Relaxed crystal structures

Li4H (Pm-3m), relaxed in r2SCAN:
{"group": "Pm-3m", "cell": {"a": 4.228}, "sites": [["Li", "1a", 0, 0, 0], ["Li", "3c", 0, 0.5, 0.5], ["H", "1b", 0.5, 0.5, 0.5]]}

Li3AgH (Pm-3m), relaxed in r2SCAN:
{"group": "Pm-3m", "cell": {"a": 4.007}, "sites": [["Ag", "1a", 0, 0, 0], ["Li", "3c", 0, 0.5, 0.5], ["H", "1b", 0.5, 0.5, 0.5]]}

Li3AuH (Pm-3m), relaxed in r2SCAN:
{"group": "Pm-3m", "cell": {"a": 3.938}, "sites": [["Au", "1a", 0, 0, 0], ["Li", "3c", 0, 0.5, 0.5], ["H", "1b", 0.5, 0.5, 0.5]]}

Li5H (I4/mmm), relaxed in r2SCAN:
{"group": "I4/mmm", "cell": {"a": 2.957, "c": 22.083}, "sites": [["H", "2a", 0, 0, 0], ["Li", "2b", 0, 0, 0.5], ["Li", "4e", 0, 0, 0.0947], ["Li", "4e", 0, 0, 0.304]]}

Li3H2 (P-3m1), relaxed in r2SCAN:
{"group": "P-3m1", "cell": {"a": 2.835, "c": 7.348}, "sites": [["Li", "1a", 0, 0, 0], ["H", "2d", "1/3", "2/3", 0.1618], ["Li", "2d", "2/3", "1/3", 0.319]]}

Li3H (R-3m), relaxed in r2SCAN:
{"group": "R-3m", "cell": {"a": 2.891, "c": 22.994}, "sites": [["H", "3a", 0, 0, 0], ["Li", "3b", 0, 0, 0.5], ["Li", "6c", 0, 0, 0.282]]}

Li2H (R-3m), relaxed in r2SCAN:
{"group": "R-3m", "cell": {"a": 2.872, "c": 29.838}, "sites": [["Li", "3a", 0, 0, 0], ["Li", "3b", 0, 0, 0.5], ["Li", "6c", 0, 0, 0.2548], ["H", "6c", 0, 0, 0.3732]]}

Li3AgH (P4/mmm), relaxed in r2SCAN:
{"group": "P4/mmm", "cell": {"a": 2.967, "c": 7.533}, "sites": [["H", "1a", 0, 0, 0], ["Li", "1c", 0.5, 0.5, 0], ["Li", "2g", 0, 0, 0.2699], ["Ag", "1d", 0.5, 0.5, 0.5]]}

Li5H (R-3m), relaxed in r2SCAN:
{"group": "R-3m", "cell": {"a": 2.952, "c": 38.35}, "sites": [["H", "3a", 0, 0, 0], ["Li", "3b", 0, 0, 0.5], ["Li", "6c", 0, 0, 0.0989], ["Li", "6c", 0, 0, 0.3027]]}

Li2AuH2 (I4/mmm), relaxed in r2SCAN:
{"group": "I4/mmm", "cell": {"a": 3.165, "c": 10.802}, "sites": [["Au", "2a", 0, 0, 0], ["H", "4e", 0, 0, 0.1582], ["Li", "4e", 0, 0, 0.3578]]}

Li2CuH2 (I4/mmm), relaxed in r2SCAN:
{"group": "I4/mmm", "cell": {"a": 2.771, "c": 11.421}, "sites": [["Cu", "2a", 0, 0, 0], ["H", "4e", 0, 0, 0.147], ["Li", "4e", 0, 0, 0.3489]]}
